Relaxed structures: Pm-3m RuAl(110) on Pm-3m NbIr3(100)

6 cells of RuAl(110) on 5 of NbIr3(100), with [001] along [012]; the film is strained by +3.2% and −2.7% in the plane and +0.5% along its normal. The learned potential PET-MAD placed the film on the substrate, for up to three pairs of terminations. DFT then relaxed up to 6 Å on each side of the interface, with the rest of the substrate held and the rest of the film rigid, and the same atoms of each slab alone.

The interface (36 Al, 45 Ir, 15 Nb and 36 Ru atoms), relaxed in r2SCAN+rVV10:
132
Lattice="3.8878 7.7755 0 -7.7755 3.8878 0 0 0 35.84" pbc="T T F"
Ir -3.885 1.945 6.73
Ir 0.003 1.945 6.73
Ir -5.828 3.885 6.73
Ir -1.94 3.885 6.73
Ir -3.885 5.832 6.73
Ir 0.003 5.832 6.73
Ir -5.828 7.773 6.73
Ir -1.94 7.773 6.73
Ir 1.948 7.773 6.73
Ir -3.885 9.72 6.73
Nb -7.774 3.889 8.493
Nb -3.886 3.889 8.493
Nb 0.002 3.889 8.493
Nb -3.886 7.777 8.493
Nb 0.002 7.777 8.493
Ir -1.944 1.942 8.553
Ir -5.832 5.83 8.553
Ir -1.944 5.83 8.553
Ir 1.943 5.83 8.553
Ir -1.944 9.718 8.553
Ir 0 1.942 10.531
Ir -5.833 3.887 10.532
Ir -1.945 3.887 10.532
Ir 1.943 3.887 10.532
Ir -3.888 5.83 10.531
Ir 0 5.83 10.531
Ir -1.945 7.775 10.532
Ir 1.943 7.775 10.532
Ir -3.888 9.718 10.531
Ir 0 9.718 10.531
Nb 0.004 0.007 12.431
Nb -3.879 3.886 12.434
Nb -0.01 3.887 12.434
Nb -3.893 7.767 12.431
Nb 0 7.775 12.425
Ir -1.945 1.946 12.462
Ir -5.832 5.831 12.467
Ir -1.944 5.828 12.462
Ir 1.936 5.834 12.457
Ir -1.937 9.715 12.457
Ir 0.016 1.974 14.423
Ir -5.81 3.871 14.404
Ir -1.944 3.887 14.446
Ir 1.922 3.902 14.404
Ir -3.904 5.799 14.424
Ir 0.001 5.869 14.425
Ir -1.964 7.753 14.413
Ir 1.963 7.796 14.413
Ir -3.888 9.718 14.373
Ir -0.001 9.68 14.425
Nb 0.004 0.047 16.263
Ir -1.914 1.958 16.345
Ir -1.974 5.815 16.345
Ir 2.019 5.88 16.301
Nb -3.893 7.726 16.263
Nb 0 7.775 16.341
Ir -2.02 9.669 16.302
Nb -3.951 3.776 16.395
Nb 0.064 3.997 16.395
Ir -5.832 5.83 16.395
Ru -2.471 7.616 18.42
Ru 2.468 7.93 18.419
Ru -0.079 2.686 18.499
Ru -3.81 5.084 18.499
Al -3.889 9.717 18.478
Al -6.341 4.519 18.63
Ru 1.194 5.455 18.649
Al -5.324 7.14 18.631
Ru -1.196 10.091 18.65
Al -2.605 2.576 18.691
Al -1.285 5.194 18.691
Al -0.001 7.773 18.99
Ru -3.231 11.002 20.65
Al -0.656 1.56 20.724
Al -4.508 3.638 20.725
Ru -1.944 3.885 20.712
Al 0.619 4.131 20.725
Ru -5.832 5.829 20.719
Al -3.233 6.209 20.724
Ru -4.546 8.431 20.65
Ru -0.656 6.427 20.84
Al 1.945 6.793 20.753
Al -1.946 8.753 20.754
Ru 0.655 9.118 20.839
Ru 0.005 2.898 22.845
Al -6.486 4.521 22.82
Ru -3.893 4.871 22.845
Ru 1.303 5.491 22.846
Al -5.178 7.136 22.82
Ru -2.595 7.454 22.848
Ru 2.594 8.091 22.848
Al -3.888 9.716 22.803
Ru -1.304 10.054 22.846
Al -2.581 2.619 22.888
Al -1.308 5.15 22.888
Al -0.001 7.773 22.887
Al -0.649 1.617 24.953
Al -4.537 3.561 24.953
Ru -1.944 3.885 24.967
Al 0.647 4.209 24.953
Ru -5.832 5.829 24.967
Al -3.241 6.152 24.953
Ru -0.648 6.476 24.967
Al 1.943 6.8 24.953
Ru -4.536 8.42 24.967
Al -1.945 8.744 24.953
Ru 0.648 9.068 24.967
Ru -3.24 11.012 24.967
Ru 0 2.913 27.047
Ru -3.888 4.857 27.047
Ru 1.296 5.505 27.047
Ru -2.592 7.449 27.047
Ru 2.592 8.097 27.047
Ru -1.296 10.04 27.047
Al -2.592 2.589 27.07
Al -6.48 4.533 27.07
Al -1.296 5.181 27.07
Al -5.184 7.124 27.07
Al 0 7.772 27.07
Al -3.888 9.716 27.07
Al -0.647 1.619 29.142
Al -4.535 3.563 29.142
Ru -1.941 3.886 29.145
Al 0.649 4.21 29.142
Ru -5.829 5.83 29.145
Al -3.239 6.154 29.142
Ru -0.645 6.478 29.145
Al 1.945 6.802 29.142
Ru -4.533 8.421 29.145
Al -1.943 8.746 29.142
Ru 0.651 9.069 29.145
Ru -3.237 11.013 29.145

The strained slab of Pm-3m RuAl(110) alone (36 Al and 36 Ru atoms), relaxed in r2SCAN+rVV10:
72
Lattice="3.8878 7.7755 0 -7.7755 3.8878 0 0 0 24" pbc="T T F"
Al -2.589 2.584 6.72
Al -6.476 4.528 6.72
Al -1.292 5.176 6.72
Al -5.181 7.12 6.72
Al 0.003 7.768 6.72
Al -3.884 9.711 6.72
Ru 0.003 2.908 6.769
Ru -3.885 4.852 6.769
Ru 1.299 5.5 6.769
Ru -2.589 7.443 6.769
Ru 2.595 8.092 6.769
Ru -1.293 10.036 6.769
Ru -1.941 3.88 8.835
Ru -5.829 5.824 8.835
Ru -0.645 6.472 8.835
Ru -4.533 8.416 8.835
Ru 0.651 9.064 8.835
Ru -3.237 11.008 8.835
Al -0.645 1.612 8.858
Al -4.533 3.556 8.858
Al 0.651 4.204 8.858
Al -3.237 6.148 8.858
Al 1.947 6.796 8.858
Al -1.941 8.74 8.858
Al -2.59 2.584 10.936
Ru 0.002 2.908 10.948
Al -6.477 4.528 10.936
Ru -3.885 4.852 10.948
Al -1.294 5.176 10.936
Ru 1.298 5.5 10.948
Al -5.182 7.12 10.936
Ru -2.59 7.444 10.948
Al 0.002 7.768 10.936
Ru 2.594 8.092 10.948
Al -3.885 9.712 10.936
Ru -1.294 10.036 10.948
Al -0.646 1.612 13.046
Al -4.534 3.556 13.046
Al 0.65 4.204 13.046
Al -3.238 6.148 13.046
Al 1.946 6.796 13.046
Al -1.942 8.74 13.046
Ru -1.941 3.88 13.06
Ru -5.829 5.824 13.06
Ru -0.645 6.472 13.06
Ru -4.533 8.416 13.06
Ru 0.651 9.064 13.06
Ru -3.237 11.008 13.06
Ru 0.003 2.909 15.14
Ru -3.885 4.852 15.14
Ru 1.299 5.5 15.14
Ru -2.589 7.444 15.14
Ru 2.595 8.092 15.14
Ru -1.293 10.036 15.14
Al -2.589 2.584 15.162
Al -6.477 4.528 15.162
Al -1.293 5.176 15.162
Al -5.181 7.12 15.162
Al 0.003 7.768 15.162
Al -3.885 9.712 15.162
Al -0.644 1.614 17.235
Al -4.532 3.558 17.235
Ru -1.938 3.881 17.238
Al 0.652 4.206 17.235
Ru -5.826 5.825 17.238
Al -3.236 6.15 17.235
Ru -0.642 6.473 17.238
Al 1.948 6.798 17.235
Ru -4.53 8.417 17.238
Al -1.94 8.742 17.235
Ru 0.654 9.065 17.238
Ru -3.234 11.009 17.238

The interface (36 Al, 45 Ir, 15 Nb and 36 Ru atoms), relaxed in r2SCAN+rVV10:
132
Lattice="3.8878 7.7755 0 -7.7755 3.8878 0 0 0 35.84" pbc="T T F"
Nb -7.77 3.886 6.745
Nb -3.882 3.886 6.745
Nb 0.006 3.886 6.745
Nb -3.882 7.774 6.745
Nb 0.006 7.774 6.745
Ir -1.941 1.939 6.764
Ir -5.828 5.827 6.764
Ir -1.941 5.827 6.764
Ir 1.947 5.827 6.764
Ir -1.941 9.715 6.764
Ir 0.002 1.939 8.632
Ir -5.829 3.886 8.632
Ir -1.942 3.886 8.632
Ir -3.886 5.826 8.632
Ir 0.002 5.826 8.632
Ir -5.829 7.774 8.632
Ir -1.942 7.774 8.632
Ir 1.946 7.774 8.632
Ir -3.886 9.714 8.632
Ir 0.002 9.714 8.632
Ir -1.944 1.942 10.594
Nb -7.773 3.888 10.643
Nb -3.886 3.888 10.643
Nb 0.002 3.888 10.643
Ir -5.832 5.83 10.594
Ir -1.944 5.83 10.594
Ir 1.944 5.83 10.594
Nb -3.886 7.775 10.643
Nb 0.002 7.775 10.643
Ir -1.944 9.718 10.594
Ir 0.005 1.937 12.522
Ir -5.84 3.884 12.514
Ir -1.944 3.885 12.53
Ir -3.878 5.835 12.534
Ir 0.007 5.828 12.528
Ir -5.824 7.774 12.53
Ir -1.941 7.769 12.533
Ir 1.945 7.774 12.513
Ir -3.892 9.713 12.518
Ir -0.008 9.712 12.523
Nb -0.018 0.009 14.531
Ir -1.953 1.931 14.462
Nb -3.88 3.888 14.521
Ir -5.815 5.812 14.469
Ir -1.937 5.799 14.513
Ir 1.963 5.841 14.511
Ir -1.979 9.723 14.484
Nb 0.027 3.905 14.569
Nb -3.874 7.729 14.585
Nb -0.003 7.777 14.566
Ir 0.024 1.949 16.328
Ir -3.928 1.972 16.298
Ir -1.919 3.829 16.32
Ir -5.885 3.882 16.381
Ir -3.901 5.746 16.426
Ir 0.018 5.859 16.415
Ir -5.8 7.742 16.387
Ir -1.93 7.75 16.389
Ir 1.968 7.827 16.401
Ir -3.906 9.731 16.418
Al 0.338 4.415 18.544
Ru -6.113 6.052 18.461
Al -2.282 9.123 18.544
Ru -3.615 11.354 18.488
Al -1.077 1.937 18.579
Al -4.75 3.875 18.614
Ru -4.924 8.773 18.604
Ru -2.247 4.357 18.698
Al -3.622 6.57 18.724
Ru -1.071 6.722 18.695
Al 1.503 7.046 18.702
Ru 0.323 9.32 18.668
Al -2.938 2.904 20.743
Ru -0.35 3.213 20.662
Al -6.826 4.842 20.694
Ru -4.237 5.168 20.733
Ru 0.945 5.769 20.732
Al -5.547 7.393 20.712
Ru -2.97 7.82 20.726
Ru 2.246 8.402 20.705
Al -4.236 10.075 20.72
Ru -1.645 10.358 20.664
Al -0.365 8.056 20.783
Al -1.652 5.52 20.86
Al -1.003 1.929 22.818
Al -4.892 3.861 22.826
Al 0.284 4.502 22.837
Ru -6.189 6.134 22.822
Al -3.592 6.467 22.836
Al 1.591 7.116 22.827
Ru -4.893 8.732 22.821
Al -2.29 9.076 22.834
Ru 0.294 9.384 22.837
Ru -3.592 11.329 22.825
Ru -2.3 4.184 22.86
Ru -0.998 6.796 22.874
Al -2.947 2.9 24.939
Al -6.835 4.844 24.939
Al -1.651 5.492 24.939
Al -5.539 7.436 24.939
Al -0.355 8.084 24.939
Al -4.243 10.028 24.939
Ru -0.354 3.224 24.953
Ru -4.242 5.168 24.953
Ru 0.942 5.816 24.953
Ru -2.946 7.76 24.953
Ru 2.237 8.408 24.953
Ru -1.65 10.352 24.953
Ru -2.298 4.196 27.033
Ru -6.186 6.14 27.033
Ru -1.002 6.788 27.033
Ru -4.889 8.732 27.033
Ru 0.294 9.38 27.033
Ru -3.594 11.324 27.033
Al -1.003 1.928 27.055
Al -4.89 3.872 27.055
Al 0.293 4.52 27.055
Al -3.594 6.464 27.055
Al 1.589 7.112 27.055
Al -2.298 9.056 27.055
Al -2.945 2.902 29.128
Ru -0.351 3.225 29.131
Al -6.833 4.846 29.128
Ru -4.239 5.169 29.131
Al -1.649 5.494 29.128
Ru 0.945 5.817 29.131
Al -5.537 7.438 29.128
Ru -2.943 7.761 29.131
Al -0.353 8.086 29.128
Ru 2.24 8.409 29.131
Al -4.241 10.03 29.128
Ru -1.647 10.353 29.131
